Relaxed structures: I4/mcm TiSb2(112) on C2/c Nb2O5(100)

1 cell of TiSb2(112) on 2 of Nb2O5(100), with [11-1] along [001]; the film is strained by +3.1% and +0.1% in the plane and −1.1% along its normal. The learned potential PET-MAD placed the film on the substrate, for up to three pairs of terminations. DFT then relaxed up to 6 Å on each side of the interface, with the rest of the substrate held and the rest of the film rigid, and the same atoms of each slab alone.

The interface (24 Nb, 60 O, 20 Sb and 10 Ti atoms), relaxed in r2SCAN+rVV10:
114
Lattice="0 5.5447 0 -9.7361 0 0 0 0 44.8" pbc="T T F"
O -5.008 2.349 7.202
O -0.14 2.349 7.202
O -9.595 5.122 7.205
O -4.726 5.122 7.205
Nb -5.954 0.767 8.004
Nb -1.086 0.767 8.004
O -7.405 2.125 7.987
O -2.537 2.125 7.987
Nb -8.659 3.539 8.002
Nb -3.791 3.539 8.002
O -7.199 4.896 7.985
O -2.331 4.896 7.985
O -5.383 0.87 9.794
O -0.515 0.87 9.794
O -9.223 3.641 9.795
O -4.355 3.641 9.795
O -7.583 0.005 11.131
O -2.716 0.005 11.131
O -7.022 2.777 11.131
O -2.154 2.777 11.131
Nb -6.051 1.32 11.532
Nb -1.183 1.32 11.532
Nb -8.552 4.093 11.532
Nb -3.684 4.093 11.532
O -9.384 2.2 12.338
O -4.516 2.2 12.338
O -5.22 4.972 12.338
O -0.352 4.972 12.338
O -6.95 1.142 13.429
O -2.082 1.142 13.429
O -7.654 3.915 13.429
O -2.786 3.915 13.429
Nb -8.477 2.033 14.245
Nb -3.609 2.033 14.245
Nb -6.127 4.805 14.245
Nb -1.259 4.805 14.245
O -9.46 0.571 14.627
O -4.592 0.571 14.627
O -5.144 3.344 14.627
O -0.276 3.344 14.627
O -7.788 2.5 15.966
O -2.92 2.5 15.966
O -6.816 5.272 15.966
O -1.948 5.272 15.966
O -5.144 1.657 17.306
O -0.276 1.657 17.306
O -9.46 4.429 17.306
O -4.592 4.429 17.306
Nb -6.127 0.195 17.688
Nb -1.259 0.195 17.688
Nb -8.477 2.967 17.688
Nb -3.609 2.967 17.688
O -7.654 1.086 18.503
O -2.786 1.086 18.503
O -6.95 3.858 18.503
O -2.082 3.858 18.503
O -5.212 0.034 19.601
O -0.352 0.024 19.61
O -9.384 2.807 19.602
O -4.512 2.799 19.587
Nb -8.551 0.92 20.404
Nb -3.676 0.932 20.387
Nb -6.051 3.692 20.383
Nb -1.167 3.703 20.433
O -7.009 2.227 20.793
O -2.166 2.241 20.808
O -7.566 4.997 20.815
O -2.704 5.02 20.815
O -9.218 1.427 22.11
O -5.296 4.066 22.13
O -4.37 1.408 22.155
O -0.547 4.094 22.206
O -7.056 0.324 23.47
Nb -6.022 4.423 23.812
O -2.233 0.36 23.879
Nb -3.753 1.548 23.897
Nb -8.612 1.575 23.923
O -7.386 3.063 23.933
O -2.583 3.069 23.915
Nb -1.147 4.364 23.997
O -9.372 5.438 24.468
O -4.669 5.492 24.617
O -0.183 2.674 24.947
O -4.903 2.699 25.06
Sb -7.455 1.215 26.597
Ti -0.224 2.581 26.91
Ti -5.085 2.627 26.968
Sb -1.211 5.31 27.052
Sb -4.153 5.475 27.323
Sb -7.512 4.097 27.648
Sb -2.667 2.609 28.63
Sb -9.015 1.335 29.511
Ti -0.201 4.09 29.495
Sb -6.073 1.328 29.58
Ti -5.146 4.082 29.556
Sb -2.697 0.065 30.179
Sb -7.55 4.055 31.244
Sb -4.137 2.774 31.944
Ti -5.097 0.015 31.956
Ti -0.224 0.023 31.952
Sb -1.19 2.802 31.956
Sb -7.53 1.548 32.708
Sb -2.66 5.533 33.691
Ti -5.113 1.513 34.378
Ti -0.214 1.513 34.377
Sb -9 4.295 34.363
Sb -6.062 4.294 34.37
Sb -2.665 3.023 35.185
Sb -7.533 1.354 36.246
Ti -5.095 3.004 36.685
Ti -0.237 3.007 36.682
Sb -4.159 0.303 36.943
Sb -1.175 0.301 36.94
Sb -7.535 3.96 37.598

The strained slab of I4/mcm TiSb2(112) alone (20 Sb and 10 Ti atoms), relaxed in r2SCAN+rVV10:
30
Lattice="0 5.5447 0 -9.7361 0 0 0 0 25.6" pbc="T T F"
Sb -7.484 1.591 7.201
Sb -4.094 5.277 7.778
Sb -1.14 5.277 7.78
Ti -5.01 2.616 8.059
Ti -0.223 2.616 8.059
Sb -7.484 4.246 8.52
Sb -2.616 2.604 9.573
Sb -8.95 1.343 10.403
Sb -6.021 1.341 10.404
Ti -5.065 4.125 10.372
Ti -0.168 4.126 10.372
Sb -2.619 0.106 11.077
Sb -7.485 4.074 12.062
Ti -5.053 0.051 12.804
Ti -0.18 0.059 12.8
Sb -4.092 2.809 12.792
Sb -1.145 2.838 12.805
Sb -7.485 1.584 13.557
Sb -2.616 0.024 14.54
Ti -5.069 1.549 15.227
Ti -0.17 1.549 15.226
Sb -8.955 4.331 15.212
Sb -6.018 4.33 15.218
Sb -2.621 3.058 16.034
Sb -7.488 1.39 17.094
Ti -5.051 3.04 17.534
Ti -0.192 3.043 17.53
Sb -4.114 0.339 17.792
Sb -1.131 0.337 17.789
Sb -7.491 3.996 18.446

The interface (24 Nb, 60 O, 20 Sb and 10 Ti atoms), relaxed in r2SCAN+rVV10:
114
Lattice="0 5.5447 0 -9.7361 0 0 0 0 44.8" pbc="T T F"
O -5.008 2.349 6.785
O -0.14 2.349 6.785
O -9.595 5.122 6.789
O -4.726 5.122 6.789
Nb -5.954 0.767 7.587
Nb -1.086 0.767 7.587
O -7.405 2.125 7.571
O -2.537 2.125 7.571
Nb -8.659 3.539 7.586
Nb -3.791 3.539 7.586
O -7.199 4.896 7.568
O -2.331 4.896 7.568
O -5.383 0.87 9.377
O -0.515 0.87 9.377
O -9.223 3.641 9.378
O -4.355 3.641 9.378
O -7.583 0.005 10.714
O -2.716 0.005 10.714
O -7.022 2.777 10.714
O -2.154 2.777 10.714
Nb -6.051 1.32 11.115
Nb -1.183 1.32 11.115
Nb -8.552 4.093 11.115
Nb -3.684 4.093 11.115
O -9.384 2.2 11.921
O -4.516 2.2 11.921
O -5.22 4.972 11.921
O -0.352 4.972 11.921
O -6.95 1.142 13.012
O -2.082 1.142 13.012
O -7.654 3.915 13.012
O -2.786 3.915 13.012
Nb -8.477 2.033 13.828
Nb -3.609 2.033 13.828
Nb -6.127 4.805 13.828
Nb -1.259 4.805 13.828
O -9.46 0.571 14.21
O -4.592 0.571 14.21
O -5.144 3.344 14.21
O -0.276 3.344 14.21
O -7.788 2.5 15.55
O -2.92 2.5 15.55
O -6.816 5.272 15.55
O -1.948 5.272 15.55
O -5.144 1.657 16.889
O -0.276 1.657 16.889
O -9.46 4.429 16.889
O -4.592 4.429 16.889
Nb -6.127 0.195 17.271
Nb -1.259 0.195 17.271
Nb -8.477 2.967 17.271
Nb -3.609 2.967 17.271
O -7.654 1.086 18.087
O -2.786 1.086 18.087
O -6.95 3.858 18.087
O -2.082 3.858 18.087
O -5.218 0.037 19.177
O -0.347 0.04 19.192
O -9.383 2.808 19.193
O -4.507 2.808 19.181
Nb -8.547 0.936 19.997
Nb -3.694 0.931 19.989
Nb -6.045 3.703 19.965
Nb -1.197 3.703 19.952
O -7.017 2.238 20.391
O -2.148 2.234 20.383
O -7.58 5.012 20.388
O -2.707 5.013 20.396
O -4.352 1.421 21.727
O -0.517 4.108 21.74
O -5.367 4.242 21.697
O -9.2 1.327 21.79
O -7.697 3.297 23.097
O -2.281 0.315 23.368
Nb -6.162 4.218 23.405
Nb -3.689 1.498 23.5
O -2.726 3.17 23.507
Nb -1.132 4.245 23.47
Nb -8.778 1.517 23.603
O -7.118 0.524 23.84
O -5.359 2.631 24.127
O -4.765 0.052 24.336
O -9.663 5.519 24.283
O -0.254 2.769 24.375
Ti -6.033 1.081 25.491
Sb -7.079 3.73 26.211
Sb -3.452 2.275 26.636
Sb -8.308 0.989 27.353
Sb -4.867 4.978 27.97
Sb -1.896 4.986 27.993
Ti -1.107 2.243 28.145
Ti -5.835 2.271 28.224
Sb -8.359 3.854 28.83
Sb -3.464 2.251 29.895
Sb -6.878 1.034 30.609
Sb -0.143 0.987 30.564
Ti -5.92 3.792 30.557
Ti -1.084 3.761 30.595
Sb -3.502 5.284 31.334
Sb -8.388 3.719 32.265
Sb -4.984 2.462 32.978
Sb -2.062 2.5 33.046
Ti -5.938 5.234 33.003
Ti -1.125 5.268 33.023
Sb -8.431 1.216 33.728
Sb -3.515 5.162 34.924
Ti -6.032 1.188 35.34
Sb -7.017 3.947 35.351
Ti -1.065 1.203 35.465
Sb -0.205 4.005 35.505
Sb -3.564 2.465 36.327
Sb -8.492 1.404 37.208
Ti -6.062 2.497 37.598
Sb -6.113 5.315 37.996

The strained slab of I4/mcm TiSb2(112) alone (20 Sb and 10 Ti atoms), relaxed in r2SCAN+rVV10:
30
Lattice="0 5.5447 0 -9.7361 0 0 0 0 25.6" pbc="T T F"
Sb -5.948 3.843 6.579
Ti -5.906 1.142 6.943
Sb -3.499 2.27 7.322
Sb -8.415 1.165 8.246
Ti -1.216 2.502 9.094
Sb -2.043 5.226 9.123
Ti -5.915 2.463 9.229
Sb -4.981 5.269 9.255
Sb -8.461 4.019 9.662
Sb -3.558 2.411 10.877
Sb -0.21 1.13 11.54
Sb -7.006 1.168 11.591
Ti -6.04 3.939 11.593
Ti -1.132 3.91 11.587
Sb -3.577 5.436 12.345
Sb -8.469 3.876 13.275
Sb -5.065 2.619 13.988
Ti -6.018 5.391 14.013
Ti -1.206 5.424 14.033
Sb -2.143 2.657 14.056
Sb -8.511 1.373 14.738
Sb -3.596 5.319 15.933
Ti -6.112 1.345 16.35
Sb -7.097 4.104 16.361
Ti -1.146 1.36 16.475
Sb -0.285 4.161 16.515
Sb -3.644 2.622 17.337
Sb -8.572 1.56 18.218
Ti -6.142 2.654 18.608
Sb -6.194 5.472 19.006

The interface (24 Nb, 60 O, 20 Sb and 10 Ti atoms), relaxed in r2SCAN+rVV10:
114
Lattice="0 5.5447 0 -9.7361 0 0 0 0 44.8" pbc="T T F"
O -5.008 2.349 7.263
O -0.14 2.349 7.263
O -9.595 5.122 7.266
O -4.726 5.122 7.266
O -7.405 2.125 8.048
O -2.537 2.125 8.048
O -7.199 4.896 8.046
O -2.331 4.896 8.046
Nb -5.954 0.767 8.064
Nb -1.086 0.767 8.064
Nb -8.659 3.539 8.063
Nb -3.791 3.539 8.063
O -5.383 0.87 9.855
O -0.515 0.87 9.855
O -9.223 3.641 9.855
O -4.355 3.641 9.855
O -7.583 0.005 11.191
O -2.716 0.005 11.191
O -7.022 2.777 11.191
O -2.154 2.777 11.191
Nb -6.051 1.32 11.592
Nb -1.183 1.32 11.592
Nb -8.552 4.093 11.593
Nb -3.684 4.093 11.593
O -9.384 2.2 12.398
O -4.516 2.2 12.398
O -5.22 4.972 12.398
O -0.352 4.972 12.398
O -6.95 1.142 13.49
O -2.082 1.142 13.49
O -7.654 3.915 13.49
O -2.786 3.915 13.49
Nb -8.477 2.033 14.305
Nb -3.609 2.033 14.305
Nb -6.127 4.805 14.305
Nb -1.259 4.805 14.305
O -9.46 0.571 14.687
O -4.592 0.571 14.687
O -5.144 3.344 14.687
O -0.276 3.344 14.687
O -7.788 2.5 16.027
O -2.92 2.5 16.027
O -6.816 5.272 16.027
O -1.948 5.272 16.027
O -5.144 1.657 17.366
O -0.276 1.657 17.366
O -9.46 4.429 17.366
O -4.592 4.429 17.366
Nb -6.127 0.195 17.749
Nb -1.259 0.195 17.749
Nb -8.477 2.967 17.749
Nb -3.609 2.967 17.749
O -7.654 1.086 18.564
O -2.786 1.086 18.564
O -6.95 3.858 18.564
O -2.082 3.858 18.564
O -5.215 0.026 19.653
O -0.345 0.035 19.654
O -9.389 2.802 19.664
O -4.522 2.801 19.665
Nb -6.058 3.706 20.436
Nb -8.566 0.938 20.49
Nb -3.694 0.931 20.485
Nb -1.186 3.713 20.451
O -7.053 2.26 20.876
O -2.162 2.252 20.88
O -7.562 5.03 20.865
O -2.69 5.017 20.879
O -4.4 1.331 22.205
O -5.363 4.155 22.197
O -0.412 4.171 22.179
O -9.261 1.286 22.264
O -2.568 3.142 23.721
O -2.314 0.275 23.791
O -7.385 2.842 23.814
Nb -6.012 4.228 23.934
Nb -1.097 4.361 23.9
Nb -8.669 1.534 24.044
Nb -3.664 1.647 23.955
O -7.367 5.538 23.966
O -5.04 2.711 24.719
O -0.157 2.822 24.702
O -4.761 5.484 24.883
O -0.118 0.055 25.147
Ti -4.717 0.251 26.731
Sb -7.271 1.011 26.773
Sb -2.593 1.896 26.84
Ti -0.213 0.491 27.066
Sb -6.221 3.638 27.604
Sb -9.259 3.422 27.715
Sb -2.639 4.533 28.009
Sb -7.856 0.462 29.567
Sb -4.439 1.815 29.985
Sb -1.499 1.823 30.124
Ti -5.315 4.581 30.073
Ti -0.559 4.615 30.079
Sb -7.851 3.063 30.845
Sb -2.939 4.638 31.781
Sb -9.293 0.349 32.52
Sb -6.346 0.321 32.532
Ti -5.38 3.1 32.528
Ti -0.518 3.107 32.532
Sb -2.95 1.575 33.272
Sb -7.818 3.163 34.238
Ti -5.363 1.599 34.95
Ti -0.541 1.6 34.95
Sb -4.41 4.343 34.992
Sb -1.494 4.346 34.997
Sb -7.823 0.152 35.701
Sb -2.959 1.305 36.801
Ti -5.448 0.2 37.209
Ti -0.467 0.209 37.213
Sb -9.355 2.909 37.515
Sb -6.292 2.903 37.513

The strained slab of I4/mcm TiSb2(112) alone (20 Sb and 10 Ti atoms), relaxed in r2SCAN+rVV10:
30
Lattice="0 5.5447 0 -9.7361 0 0 0 0 25.6" pbc="T T F"
Sb -7.864 0.372 7.3
Sb -2.996 1.561 7.711
Sb -9.39 3.365 8.529
Sb -6.341 3.364 8.533
Ti -5.436 0.505 8.608
Ti -0.557 0.505 8.606
Sb -2.997 4.465 9.057
Sb -7.865 0.531 10.306
Sb -4.465 1.868 10.962
Sb -1.533 1.868 10.96
Ti -5.409 4.622 11.008
Ti -0.584 4.622 11.006
Sb -7.869 3.106 11.766
Sb -2.991 4.67 12.67
Sb -9.345 0.382 13.41
Sb -6.399 0.353 13.422
Ti -5.433 3.133 13.418
Ti -0.57 3.14 13.422
Sb -3.002 1.608 14.161
Sb -7.87 3.196 15.128
Ti -5.415 1.631 15.839
Ti -0.594 1.633 15.839
Sb -4.462 4.376 15.882
Sb -1.546 4.379 15.887
Sb -7.875 0.184 16.59
Sb -3.011 1.338 17.691
Ti -5.5 0.233 18.098
Ti -0.519 0.241 18.102
Sb -9.407 2.942 18.404
Sb -6.344 2.936 18.403
